Relaxed crystal structures

FeAsF6 (R3), relaxed in r2SCAN+U:
{"group": "R3", "cell": {"a": 5.174, "c": 13.973}, "sites": [["Fe", "3a", 0, 0, 0], ["As", "3a", 0, 0, 0.4997], ["F", "9b", 0.0218, 0.3142, 0.0761], ["F", "9b", 0.333, 0.2779, 0.9138]]}

Li2FeF5 (Cm), relaxed in r2SCAN+U:
{"group": "Cm", "cell": {"a": 9.338, "b": 3.971, "c": 6.299, "beta": 133.14}, "sites": [["Fe", "2a", 0, 0, 0], ["Li", "2a", 0.4028, 0, 0.268], ["Li", "2a", 0.1836, 0, 0.6177], ["F", "2a", 0.4675, 0, -0.0071], ["F", "2a", 0.1166, 0, 0.8501], ["F", "2a", 0.9327, 0, 0.2372], ["F", "2a", 0.2601, 0, 0.3745], ["F", "2a", 0.7224, 0, 0.6499]]}

Li3FeF6 (R3), relaxed in PBE+U:
{"group": "R3", "cell": {"a": 5.094, "c": 13.93}, "sites": [["Fe", "3a", 0, 0, 0], ["Li", "3a", 0, 0, 0.5105], ["Li", "3a", 0, 0, 0.2989], ["Li", "3a", 0, 0, 0.7942], ["F", "9b", 0.0243, 0.3407, 0.0709], ["F", "9b", 0.3034, 0.3007, 0.9093]]}
